Relaxed surfaces of CaInSn2 (P4/mmm)

Miller indices refer to the conventional cell with roughly a = 4.7 Å, c = 4.7 Å. A slab's termination, or an adsorbate's site, needn't be the most stable one. Unless it was free, the lattice is the bulk crystal's, which may come from another functional.

A (111) slab (6 Ca, 6 In and 12 Sn atoms), relaxed in r2SCAN:
24
Lattice="6.7748 0 0 3.3874 5.7041 0 0 0 28.6471" pbc="T T F"
In 3.387 3.837 7.297
Ca 6.775 3.537 7.379
Sn 1.836 0.773 7.476
Sn 4.939 0.773 7.476
Sn 5.04 4.615 10.047
Sn 8.51 4.615 10.047
In 6.775 1.723 10.133
Ca 3.387 1.754 10.338
Ca 3.387 5.277 12.887
In 6.775 5.372 12.942
Sn 1.61 2.468 13.002
Sn 5.164 2.468 13.002
Sn 1.61 0.563 15.645
Sn 5.164 0.563 15.645
In 3.387 3.363 15.705
Ca 6.775 3.458 15.761
Ca 3.387 1.277 18.309
In 6.775 1.308 18.515
Sn 5.122 4.12 18.6
Sn 8.427 4.12 18.6
Sn 1.836 2.258 21.171
Sn 4.939 2.258 21.171
Ca 3.387 5.198 21.268
In 6.775 4.898 21.35
